Relaxed structures: Ru3Hf on amorphous HfO2

The learned potential PET-MAD made the oxide and the electrode by melting and quenching. DFT then relaxed the atoms toward forces of 0.1 eV/Å.

A periodic stack of oxide and electrode (Hf61O84Ru58), relaxed in r2SCAN:
203
Lattice="10.5 0 0 0 10.5 0 0 0 26.6149" pbc="T T T"
O 8.753 2.827 0.036
Hf 4.072 5.758 0.019
Hf 5.352 0.325 0.383
O 1.253 2.201 0.778
O 7.265 10.015 0.911
Hf 7.064 6.704 1.062
O 0.229 7.656 1.166
O 3.369 4.334 1.39
O 0.379 4.566 1.436
O 3.253 7.02 1.539
O 5.599 5.578 1.558
O 1.96 10.065 1.618
O 9.434 0.921 1.778
O 4.777 9.557 1.891
O 5.775 1.49 2.023
Hf 10.46 9.592 2.135
Hf 1.897 3.357 2.314
O 8.663 6.293 2.363
Hf 0.253 6.176 2.669
O 6.618 7.741 2.736
Hf 3.11 8.792 2.73
Hf 3.991 5.637 2.992
O 8.82 8.886 2.995
Hf 6.668 9.727 3.037
Hf 9.076 2.088 3.439
O 2.037 5.178 3.412
O 2.925 1.988 3.522
O 1.117 7.97 3.452
Hf 4.917 2.003 3.683
O 0.454 2.917 3.735
O 5.001 4.078 3.803
O 7.694 3.444 3.878
O 0.024 0.15 4.001
O 7.828 0.675 3.969
O 4.124 7.368 4.037
Hf 8.208 7.269 4.217
O 5.253 0.158 4.431
O 9.926 5.723 4.527
O 2.497 9.802 4.475
Hf 1.498 1.235 4.983
O 7.238 8.951 4.973
O 6.581 6.277 5.136
Hf 6.513 4.24 5.317
O 9.638 1.946 5.525
O 9.669 8.332 5.499
Hf 1.222 8.528 5.469
Hf 8.818 10.22 5.457
Hf 10.217 3.983 5.694
O 5.42 2.458 5.771
Hf 4.705 7.067 6.021
O 1.661 3.146 6.087
O 2.599 7.194 6.104
O 4.595 4.979 6.311
O 3.234 1.112 6.354
O 8.275 4.345 6.363
O 0.89 10.338 6.512
Hf 5.321 0.333 6.57
O 7.398 0.494 6.762
Hf 3.603 3.196 6.861
O 4.946 8.854 6.965
Ru 1.925 6.316 7.81
Hf 2.214 0.384 8.132
Ru 0.642 4.24 8.283
Hf 8.378 4.915 8.309
Ru 4.662 5.628 8.435
Hf 7.551 1.381 8.596
Ru 10.318 9.328 9.036
Hf 4.838 8.386 9.052
Ru 4.948 1.192 9.213
Ru 2.954 3.111 9.325
Ru 10.375 6.614 9.292
Ru 6.107 3.697 9.358
Ru 1.949 8.31 9.442
Ru 0.654 1.812 9.81
Ru 7.195 6.623 9.849
Ru 9.002 3.283 10.066
Ru 2.78 5.825 10.112
Ru 6.97 9.597 10.159
Ru 9.205 0.477 10.46
Ru 2.965 0.163 10.67
Ru 0.929 4.19 10.923
Ru 9.051 8.218 10.902
Ru 5.065 5.823 11.037
Ru 6.926 1.797 11.261
Hf 4.428 3.125 11.444
Ru 9.139 5.621 11.521
Ru 3.407 8.19 11.478
Ru 0.879 6.851 11.587
Ru 7.007 4.26 11.684
Ru 5.153 10.328 11.683
Hf 0.685 9.769 11.899
Ru 1.934 2.015 11.979
Hf 6.504 7.75 12.083
Hf 9.644 2.511 12.553
Ru 2.97 5.461 12.57
Hf 7.934 10.433 12.953
Ru 2.994 9.838 13.475
Ru 5.063 1.585 13.563
Hf 0.651 4.903 13.649
Ru 4.352 7.296 13.679
Hf 9.449 7.627 13.691
Ru 5.484 4.865 13.753
Ru 8.152 5.194 13.786
Ru 7.369 2.692 13.887
Ru 3.129 3.307 13.866
Ru 1.796 7.512 13.902
Ru 5.645 9.564 14.133
Ru 1.125 1.629 14.262
Ru 0.293 9.752 14.632
Ru 6.69 7.126 14.739
Ru 9.613 3.714 15.336
Ru 7.976 9.258 15.349
Ru 3.167 5.656 15.367
Hf 3.553 0.681 15.67
Ru 6.548 0.956 15.688
Ru 4.638 3.398 15.802
Hf 9.241 1.171 15.873
Ru 0.539 6.253 16.012
Ru 4.545 8.146 16.117
Ru 7.116 3.893 16.199
Ru 2.146 8.691 16.164
Hf 1.66 3.387 16.357
Ru 8.344 6.157 16.403
Ru 5.435 5.715 16.494
Hf 9.973 8.457 16.999
Ru 6.83 8.055 17.203
Ru 1.037 0.057 17.385
Hf 2.62 6.522 17.645
Ru 5.614 2.065 17.756
Ru 2.841 1.66 17.872
Ru 8.001 10.204 17.858
Hf 9.846 4.81 18.049
Ru 7.992 2.664 18.055
Ru 3.894 4.16 18.082
Ru 10.374 2.334 18.235
Hf 5.128 9.845 18.223
Hf 6.43 5.457 18.832
O 5.202 1.002 19.598
O 0.216 5.267 19.915
O 8.564 10.117 19.908
O 5.725 9.03 20.126
Hf 0.051 10.311 20.091
Hf 4.465 2.805 20.195
O 7.726 6.603 20.212
O 0.171 1.793 20.255
O 3.138 4.519 20.317
O 5.211 6.433 20.342
Hf 1.35 3.457 20.381
Hf 6.827 0.228 20.616
O 2.835 2.002 21.059
O 10.23 8.255 21.14
O 1.818 9.837 21.108
Hf 9.444 6.226 21.194
O 5.594 4.065 21.332
Hf 6.455 7.677 21.456
O 7.344 1.69 21.822
O 8.793 4.405 21.779
Hf 4.151 5.582 21.854
O 5.095 0.481 22.245
O 2.361 6.38 22.194
Hf 3.157 0.403 22.308
Hf 1.465 8.169 22.256
O 0.941 3.496 22.411
Hf 7.174 3.563 22.432
O 7.218 9.527 22.353
O 9.915 0.338 22.49
O 8.165 7.176 22.76
O 5.141 7.104 22.935
O 0.03 6.295 22.967
O 3.212 8.964 23.039
Hf 10.07 2.172 23.319
O 3.488 4.283 23.306
Hf 9.063 9.089 23.353
Hf 6.547 0.703 23.79
Hf 1.534 5.073 23.796
O 5.636 2.576 23.871
O 0.586 8.813 23.872
O 2.668 1.251 24.036
O 8.139 2.395 24.001
O 7.202 4.854 23.986
O 10.008 4.101 24.381
Hf 8.933 5.97 24.432
Hf 4.194 8.226 24.66
O 8.237 10.323 24.666
Hf 3.806 2.872 24.777
O 2.985 6.551 25.044
O 5.322 9.935 24.986
O 0.192 1.626 25.136
O 9.154 7.852 25.127
O 2.075 3.832 25.384
O 0.422 5.961 25.521
Hf 7.074 3.581 25.572
O 2.518 9.128 25.732
O 6.682 1.507 25.935
O 5.082 4.108 25.887
Hf 0.654 7.961 25.856
O 5.43 7.235 26.127
Hf 1.799 0.545 26.197
Hf 0.151 3.611 26.288
O 7.962 5.407 26.281
O 3.709 1.395 26.391
Hf 8.629 0.73 26.527
O 10.426 9.931 26.566

A periodic stack of oxide and electrode (Hf61O84Ru58), relaxed in r2SCAN:
203
Lattice="10.5 0 0 0 10.5 0 0 0 25.8349" pbc="T T T"
O 0.556 0.637 0.061
O 4.507 0.834 0.267
O 6.624 8.745 0.267
O 9.333 7.664 0.365
Hf 7.574 10.477 0.422
O 7.147 1.922 0.788
O 1.007 5.494 1.007
Hf 2.456 7.131 1.016
O 3.721 8.796 1.043
O 4.592 3.06 1.46
O 9.166 10.157 1.554
O 2.34 0.98 1.717
O 9.677 3.107 1.745
O 7.035 6.854 1.797
O 4.109 6.323 1.942
Hf 5.435 8.129 1.91
Hf 0.218 1.227 2.002
Hf 4.324 1.149 2.325
Hf 9.828 8.139 2.335
O 1.345 8.177 2.327
O 6.116 10.085 2.277
O 6.53 4.449 2.364
Hf 7.716 2.881 2.684
O 9.4 6.182 2.725
Hf 0.183 4.581 2.85
Hf 4.379 4.483 2.881
O 2.324 4.648 3.28
O 0.47 10.409 3.499
O 8.782 1.318 3.578
O 6.198 1.723 3.585
Hf 7.249 5.967 3.643
O 0.655 2.593 3.718
O 8.383 8.642 3.712
O 3.626 10.29 3.77
O 3.694 2.518 3.87
O 5.739 7.753 3.904
Hf 7.291 10.467 4.022
O 8.489 4.218 4.069
Hf 1.868 9.285 4.425
O 5.417 5.012 4.547
O 0.322 7.734 4.545
O 2.928 7.556 4.901
Hf 2.142 3.398 5.01
O 0.476 4.845 5.032
Hf 10.227 1.069 5.218
O 8.07 6.529 5.376
Hf 4.183 1.009 5.468
O 5.832 10.166 5.507
Hf 4.721 8.258 5.618
Hf 9.201 8.301 5.645
O 8.553 10.278 5.626
O 1.901 1.503 5.697
Hf 1.522 6.499 5.944
O 0.532 9.726 5.949
O 9.388 2.63 6.11
Hf 9.057 4.681 6.139
O 3.287 9.764 6.171
O 4.365 2.85 6.255
O 2.804 4.948 6.35
O 5.178 6.677 6.641
O 7.172 4.173 6.653
Hf 5.278 4.667 6.67
O 10.064 6.589 6.705
Ru 6.5 9.931 7.633
Ru 1.511 1.997 7.827
Ru 9.249 1.682 8.001
Ru 0.543 9.989 8.029
Ru 3.783 2.142 8.109
Hf 3.254 9.978 8.26
Hf 2.287 4.721 8.46
Hf 10.163 7.36 8.549
Ru 4.801 7.625 8.548
Ru 7.738 3.689 8.678
Ru 2.125 7.501 8.696
Ru 7.393 7.876 8.892
Ru 10.385 3.684 9.117
Ru 8.752 9.972 9.111
Ru 6.686 1.241 9.253
Ru 6.221 5.671 9.395
Ru 5.261 3.355 9.565
Ru 8.743 5.727 9.899
Ru 0.451 1.149 9.991
Ru 5.54 9.5 9.956
Ru 3.728 6.018 10.285
Ru 2.364 2.983 10.472
Ru 0.89 9.203 10.45
Ru 4.172 1.157 10.597
Ru 8.649 1.985 10.583
Ru 3.376 8.584 10.837
Ru 9.189 8.153 11.081
Ru 7.502 4.091 11.291
Hf 1.027 6.486 11.303
Ru 7.472 10.055 11.341
Hf 6.219 7.284 11.399
Ru 10.187 4.007 11.538
Ru 6.326 1.822 11.788
Ru 2.12 0.449 11.896
Hf 4.845 4.295 11.953
Ru 8.852 6.021 12.395
Ru 2.224 4.559 12.548
Hf 9.912 0.102 12.802
Ru 3.604 6.953 12.776
Ru 0.89 2.33 12.946
Hf 4.812 10 12.945
Ru 8.637 2.648 13.242
Ru 1.997 8.797 13.187
Ru 3.641 2.247 13.262
Ru 7.81 8.434 13.342
Ru 10.288 7.798 13.608
Ru 6.931 5.183 13.72
Ru 7.311 0.304 13.848
Ru 5.607 7.189 14.01
Ru 10.169 4.685 14.143
Hf 6.102 2.741 14.385
Ru 4.287 4.761 14.551
Hf 1.744 6.264 14.748
Ru 1.986 3.5 14.943
Hf 2.201 0.567 14.988
Ru 10.209 2.176 15.324
Hf 8.477 6.595 15.437
Ru 9.162 9.429 15.391
Ru 4.953 0.352 15.575
Ru 6.51 8.899 15.632
Ru 8.186 3.827 15.742
Hf 3.871 8.31 15.837
Ru 1.049 8.699 15.897
Ru 4.012 2.589 16.1
Hf 7.817 1.134 16.281
Ru 5.805 6.03 16.298
Ru 3.359 5.155 16.774
Hf 0.244 4.577 16.941
Ru 1.646 2.353 17.307
Ru 1.821 6.901 17.387
Hf 0.176 0.167 17.68
Hf 5.76 3.773 17.843
Ru 8.211 5.368 17.804
Ru 8.221 9.435 17.828
Ru 9.122 2.66 17.866
Hf 9.87 7.476 18.216
Hf 3.948 1.063 18.342
Hf 6.539 7.401 18.409
O 5.712 1.881 19.165
O 2.592 2.237 19.238
O 6.779 9.428 19.414
O 3.832 10.036 19.572
Hf 7.803 0.838 19.683
O 0.597 0.206 19.756
O 5.091 4.326 19.759
O 9.199 2.349 19.981
O 7.607 6.353 20.008
O 5.109 7.48 20.03
Hf 0.789 2.293 20.13
Hf 8.736 4.378 20.212
O 10.316 7.484 20.155
O 2.384 5.851 20.285
O 0.256 4.322 20.419
Hf 5.3 9.44 20.66
Hf 4.192 5.852 20.807
Hf 5.371 2.763 21.173
Hf 0.081 9.316 21.193
O 8.811 0.178 21.411
O 6.279 0.758 21.357
O 7.337 3.457 21.407
Hf 0.782 6.031 21.482
O 1.676 8.026 21.733
O 3.78 1.85 21.842
Hf 7.699 7.035 21.955
O 0.992 2.052 22.118
O 9.058 5.42 22.093
O 4.295 4.31 22.231
O 9.222 8.287 22.314
O 6.275 8.592 22.304
O 4.028 6.88 22.707
O 6.484 5.661 22.829
O 1.66 4.825 22.893
Hf 7.612 0.874 22.968
Hf 2.659 2.909 23.083
O 0.55 9.851 23.186
Hf 7.784 4.086 23.43
O 8.935 2.341 23.494
O 6.314 2.516 23.478
Hf 2.402 7.86 23.59
O 0.45 6.872 23.705
Hf 0.218 1.306 24.008
Hf 4.673 5.396 24.046
O 7.844 7.6 24.132
O 3.776 9.257 24.13
O 2.389 1.19 24.203
Hf 5.686 8.682 24.234
Hf 9.798 8.498 24.323
O 6.401 0.088 24.393
O 8.874 10.421 24.521
O 0.846 3.176 24.638
O 3.91 3.581 24.66
Hf 0.629 5.093 24.846
O 9.028 5.082 24.88
O 2.804 6.246 24.954
O 6.475 4.487 25.117
O 5.514 6.854 25.193
O 1.522 8.58 25.391
Hf 5.447 2.535 25.465
Hf 7.571 6.406 25.728
Hf 2.6 10.437 25.733

A periodic stack of oxide and electrode (Hf61O84Ru58), relaxed in r2SCAN:
203
Lattice="10.5 0 0 0 10.5 0 0 0 25.5893" pbc="T T T"
O 0.746 0.646 0.019
Hf 2.852 6.945 0.101
O 5.974 0.768 0.265
Hf 1.043 4.211 0.432
Hf 5.967 9.316 0.794
O 7.932 2.259 1.25
O 6.879 5.199 1.231
O 10.11 3.211 1.317
O 9.39 6.02 1.267
O 2.074 8.545 1.417
Hf 9.788 0.852 1.497
O 4.655 2.763 1.548
O 1.543 5.997 1.533
O 7.279 7.8 1.603
O 3.386 0.248 1.671
O 4.114 6.188 1.681
O 2.269 3.593 2.015
O 9.8 9.27 2.033
Hf 6.166 1.626 2.243
Hf 8.495 4.26 2.177
Hf 0.196 7.48 2.284
O 4.947 8.486 2.326
O 7.045 10.277 2.299
O 0.927 1.121 2.633
Hf 5.92 6.571 2.606
Hf 2.985 1.87 2.941
Hf 3.206 9.16 3.091
Hf 2.943 5.195 3.152
Hf 8.105 9.194 3.573
O 9.197 0.59 3.741
O 4.892 1.036 3.714
O 7.112 2.796 3.655
O 9.658 4.714 3.746
O 7.125 5.244 3.694
O 1.813 7.728 3.726
O 9.407 7.502 3.872
O 2.567 0.208 4.21
O 3.962 3.455 4.161
O 4.688 5.893 4.195
O 6.853 7.698 4.381
Hf 0.617 0.612 4.66
O 1.606 2.557 4.69
O 1.688 5.352 4.664
O 4.383 8.957 4.813
O 7.112 10.436 4.991
Hf 5.827 4.162 5.059
Hf 8.343 6.16 5.123
Hf 8.05 1.758 5.239
Hf 0.091 4.062 5.457
Hf 5.131 0.145 5.622
O 0.647 9.279 5.566
O 8.359 4.008 5.746
O 10.012 1.952 5.787
Hf 1.332 7.336 5.758
Hf 5.206 7.467 5.892
O 6.175 2.216 6.125
Hf 3.037 2.928 6.106
O 10.2 6.107 6.074
O 6.494 5.802 6.211
O 3.269 7.024 6.425
O 3.671 1.152 6.593
O 4.402 4.314 6.603
O 1.643 4.123 6.982
Ru 9.352 1.141 7.699
Ru 8.531 9.175 7.748
Ru 0.648 9.396 7.74
Ru 8.75 3.95 7.829
Ru 3.352 8.832 7.91
Ru 9.552 6.808 8.026
Ru 6.051 8.937 7.982
Hf 3.204 5.372 8.115
Hf 6.7 1.882 8.176
Hf 6.828 5.943 8.327
Ru 2.438 0.993 8.381
Hf 0.734 3.189 8.594
Ru 1.528 7.147 8.799
Ru 4.692 10.492 9.408
Ru 0.05 0.525 9.882
Ru 7.613 7.835 9.877
Ru 9.987 8.609 9.943
Ru 7.899 10.388 9.907
Ru 8.798 2.517 9.952
Ru 6.525 3.933 10.014
Hf 4.417 7.628 9.989
Ru 2.171 9.567 10
Ru 4.099 2.497 10.069
Ru 8.853 5.215 10.059
Ru 1.987 4.563 10.36
Ru 4.475 5.002 10.64
Ru 1.964 1.605 10.986
Hf 6.501 1.651 11.24
Hf 1.477 7.121 11.293
Ru 5.88 9.354 11.321
Hf 0.016 3.418 11.709
Hf 6.69 6.245 11.875
Ru 9.464 6.684 11.981
Ru 9.091 0.911 12.16
Ru 8.331 9.026 12.181
Ru 0.685 9.755 12.228
Ru 7.99 3.797 12.354
Ru 3.249 8.615 12.451
Hf 3.893 0.637 12.564
Ru 3.062 3.421 12.554
Ru 4.015 6.226 12.778
Ru 1.349 5.245 13.06
Ru 6.599 0.312 13.445
Ru 0.878 1.613 13.497
Hf 5.524 3.574 13.486
Ru 5.688 8.276 13.571
Ru 9.539 5.043 13.959
Hf 0.874 7.575 14.412
Ru 9.914 10.005 14.429
Ru 2.147 10.092 14.445
Hf 8.123 7.37 14.473
Hf 8.732 2.112 14.565
Ru 5.573 5.993 14.8
Ru 3.074 5.025 14.901
Hf 3.268 2.2 15.274
Ru 0.933 3.806 15.318
Ru 7.55 4.306 15.304
Ru 3.565 7.718 15.262
Ru 4.545 10.129 15.406
Ru 5.929 1.8 15.499
Ru 7.426 9.96 15.607
Ru 0.732 1.346 16.028
Ru 9.792 5.895 16.224
Ru 6.051 8.092 16.254
Ru 9.387 8.344 16.437
Ru 8.992 0.825 16.833
Ru 5.231 3.767 16.776
Ru 1.641 6.718 16.92
Ru 4.192 5.978 17.004
Hf 1.613 9.436 17.04
Ru 2.654 3.953 17.282
Hf 7.145 5.941 17.312
Ru 7.495 2.861 17.479
Ru 3.846 0.882 17.607
Hf 9.902 3.58 17.661
Ru 4.063 8.546 17.743
Hf 6.31 0.243 18.002
O 0.569 9.867 18.793
O 0.732 2.778 19.178
O 1.097 6.488 19.249
O 6.66 1.966 19.382
O 3.083 4.04 19.42
O 6.933 6.064 19.351
Hf 4.519 2.555 19.49
O 9.617 4.577 19.525
O 2.911 1.082 19.574
O 4.728 7.875 19.762
Hf 0.325 8.149 19.935
Hf 0.797 1.023 20.024
Hf 7.672 4.189 19.956
Hf 4.414 5.786 19.986
O 6.491 9.896 19.998
Hf 1.183 4.687 20.073
O 8.878 8.136 20.076
Hf 3.975 9.786 20.203
Hf 6.963 7.869 20.423
O 5.519 4.163 20.464
O 9.327 0.985 20.648
O 1.94 9.357 20.831
Hf 7.442 1.084 21.113
O 4.76 1.155 21.273
O 2.823 5.637 21.263
O 7.465 3.047 21.727
O 8.219 5.594 21.686
O 5.628 6.407 21.764
O 1.5 1.769 21.877
O 0.607 4.598 22.04
O 0.485 7.421 21.957
O 4.117 8.968 22.212
O 7.098 8.454 22.333
Hf 3.375 1.508 22.68
Hf 2.104 8.474 22.737
Hf 6.766 4.764 22.867
O 3.814 3.45 22.998
Hf 9.819 5.953 22.981
O 10.134 10.112 22.976
O 7.293 0.526 23.089
Hf 2.376 4.896 23.153
Hf 5.348 7.76 23.34
O 2.256 10.429 23.458
O 3.271 6.812 23.564
Hf 0.376 1.371 23.67
Hf 8.492 9.356 23.709
O 9.264 2.343 24.058
O 8.369 5.027 24.169
O 9.16 7.497 24.213
O 6.188 3.246 24.335
O 6.028 6.064 24.312
O 1.509 3.051 24.398
O 0.844 5.64 24.438
O 3.723 1.388 24.697
O 1.614 8.364 24.692
Hf 7.53 1.721 24.756
O 6.794 8.429 24.786
Hf 4.381 3.185 25.2
O 3.176 4.838 25.217
O 4.24 8.633 25.247
O 8.603 0.007 25.409
Hf 7.772 6.552 25.498
Hf 2.496 10.088 25.521

A periodic stack of oxide and electrode (Hf61O84Ru58), relaxed in r2SCAN:
203
Lattice="10.5 0 0 0 10.5 0 0 0 25.8603" pbc="T T T"
O 8.838 8.779 0.254
Hf 3.405 2.57 0.379
O 5.067 1.065 0.457
Hf 3.067 7.764 0.49
O 3.983 5.953 0.608
O 1.441 1.971 0.822
Hf 6.874 2.465 0.795
Hf 7.022 7.784 0.776
O 8.834 3.272 0.86
O 5.1 3.608 1.12
O 8.76 6.529 1.131
O 7.574 0.579 1.248
O 1.225 6.903 1.193
O 5.011 8.416 1.214
O 2.683 9.701 1.242
O 6.44 5.854 1.547
O 0.244 10.261 1.975
Hf 5.122 10.299 2.097
Hf 8.476 4.864 2.241
O 2.812 4.204 2.318
O 3.467 1.399 2.444
O 7.172 3.277 2.638
Hf 4.743 5.525 2.594
O 7.071 8.939 2.6
Hf 1.48 5.649 2.74
Hf 8.87 10.201 2.686
O 10.337 4.606 2.794
O 3.216 6.919 2.819
Hf 1.948 10.44 3.08
O 5.969 0.975 3.574
O 9.272 8.442 3.685
O 4.063 9.689 3.735
O 4.859 3.952 3.846
Hf 3.138 2.817 3.887
O 7.871 5.749 3.954
O 5.414 7.064 4.043
O 1.395 1.553 4.171
O 9.069 0.768 4.328
Hf 7.331 7.722 4.316
O 1.673 8.971 4.403
Hf 6.544 2.863 4.53
O 1.341 6.484 4.578
Hf 3.497 7.797 4.71
O 8.572 3.29 4.947
O 1.814 3.91 4.927
Hf 0.006 7.938 5.24
Hf 10.496 2.736 5.326
Hf 5.224 0.088 5.381
O 6.938 9.392 5.449
O 4.199 2.004 5.48
O 6.394 4.394 5.874
O 3.65 6.157 5.894
O 8.667 7.107 5.869
Hf 8.305 5.093 6.023
O 6.713 1.453 6.066
O 10.295 4.649 6.197
O 4.062 9.118 6.204
Hf 8.369 0.264 6.269
O 10.056 9.539 6.259
Hf 1.883 5.356 6.415
O 0.854 7.095 7.045
Ru 5.084 5.192 7.251
Hf 4.087 2.776 7.461
Ru 4.098 10.234 7.943
Ru 10.187 1.673 8.004
Ru 0.318 9.798 8.086
Ru 1.59 3.342 8.191
Ru 2.128 0.849 8.608
Ru 9.415 3.925 8.625
Ru 7.437 5.387 8.741
Hf 10.311 6.513 8.704
Ru 8.352 10.347 8.936
Ru 5.129 6.929 9.049
Ru 7.862 7.786 9.075
Ru 2.96 5.309 9.179
Ru 5.848 9.491 9.222
Hf 2.679 8.262 9.328
Hf 6.697 1.857 9.481
Ru 5.404 4.371 9.687
Ru 3.249 2.737 10.116
Ru 10.39 8.93 10.347
Ru 9.324 1.553 10.651
Hf 0.71 4.055 10.653
Ru 8.022 3.844 10.804
Hf 4.279 0.377 11.096
Ru 1.36 1.118 11.058
Ru 6.512 6.583 11.123
Ru 1.246 6.686 11.085
Ru 9.063 6.827 11.201
Ru 4.588 8.317 11.331
Hf 7.828 9.408 11.303
Hf 3.867 5.337 11.712
Ru 2.019 9.233 11.67
Ru 5.431 2.88 11.812
Ru 2.797 2.663 12.59
Ru 9.892 10.484 12.694
Hf 7.628 1.772 12.854
Ru 0.132 2.578 12.915
Ru 6.66 4.825 12.971
Hf 9.324 5.022 13.105
Ru 10.436 7.974 13.097
Ru 2.547 7.287 13.191
Ru 1.639 4.765 13.296
Ru 6.376 9.628 13.345
Ru 5.267 6.993 13.428
Ru 7.803 7.378 13.407
Ru 3.906 9.405 13.611
Ru 4.551 1.295 13.761
Hf 1.706 0.37 13.909
Ru 5.348 3.546 14.57
Ru 8.703 9.37 14.7
Ru 3.822 5.63 14.813
Ru 9.639 1.583 14.987
Ru 1.163 6.419 15.102
Ru 10.381 4.12 15.337
Ru 6.642 0.966 15.387
Ru 6.849 6.01 15.389
Ru 9.293 6.782 15.425
Hf 2.651 2.985 15.523
Ru 2.623 8.537 15.627
Hf 7.745 3.52 15.7
Hf 5.783 8.725 15.715
Ru 3.898 0.352 16.149
Ru 1.169 0.394 16.515
Ru 4.686 4.564 16.842
Hf 8.497 0.323 17.021
Ru 2.858 6.331 17.038
Hf 0.294 8.481 16.981
Ru 7.88 7.992 17.182
Hf 5.346 2.087 17.505
Hf 0.14 2.799 17.473
Ru 8.432 5.332 17.535
Ru 0.523 5.474 17.553
Ru 3.839 8.521 17.724
Ru 6.165 10.033 17.923
Hf 5.803 6.589 17.972
Ru 2.656 1.407 18.324
Ru 2.596 3.725 18.274
O 9.229 1.627 18.593
O 0.327 8.901 19.016
Hf 0.278 0.362 19.446
O 5.975 2.318 19.467
O 7.798 4.504 19.512
O 1.348 6.409 19.818
O 3.568 8.8 19.804
Hf 7.975 2.606 19.95
O 5.537 6.4 19.976
Hf 3.461 6.771 20.107
O 6.359 9.883 20.076
O 3.08 4.749 20.233
O 8.327 7.793 20.323
O 3.48 1.226 20.371
Hf 4.272 3.13 20.549
Hf 0.888 4.454 20.501
Hf 10.325 7.542 20.454
O 9.114 0.083 20.673
O 9.947 2.975 20.817
Hf 4.539 10.117 20.892
Hf 7.349 5.831 21.006
O 9.619 5.692 21.108
O 1.005 0.937 21.267
Hf 7.627 9.307 21.489
O 5.698 4.073 21.552
O 7.718 2.033 21.889
O 0.715 8.401 21.917
O 3.581 7.289 22.067
O 2.85 3.224 22.158
O 6.932 7.418 22.259
Hf 9.778 1.355 22.357
O 1.13 5.025 22.488
O 3.158 9.931 22.483
Hf 2.5 1.309 22.648
O 4.852 1.511 22.639
O 5.727 9.562 22.576
O 7.76 4.744 22.676
O 8.683 10.212 23.135
Hf 6.46 3.024 23.152
Hf 9.683 5.138 23.227
Hf 2.164 8.229 23.238
Hf 5.481 7.631 23.574
O 0.848 0.937 23.744
O 9.746 3.014 23.665
Hf 2.842 4.775 23.671
O 4.692 5.762 23.721
O 9.574 7.031 23.767
Hf 4.997 0.186 24.296
O 6.789 1.33 24.493
O 4.415 3.465 24.516
O 2.209 6.595 24.467
O 3.905 8.669 24.586
O 3.086 0.964 24.784
O 6.99 3.768 25.03
O 6.613 6.722 24.974
O 6.443 9.232 25.016
O 1.996 3.719 25.11
O 1.115 8.767 25.051
Hf 8.183 10.387 25.067
O 10.233 5.075 25.246
Hf 5.511 5.064 25.467
O 9.777 0.977 25.596
Hf 10.459 3.056 25.57
Hf 10.199 7.127 25.636
Hf 1.17 0.176 25.759
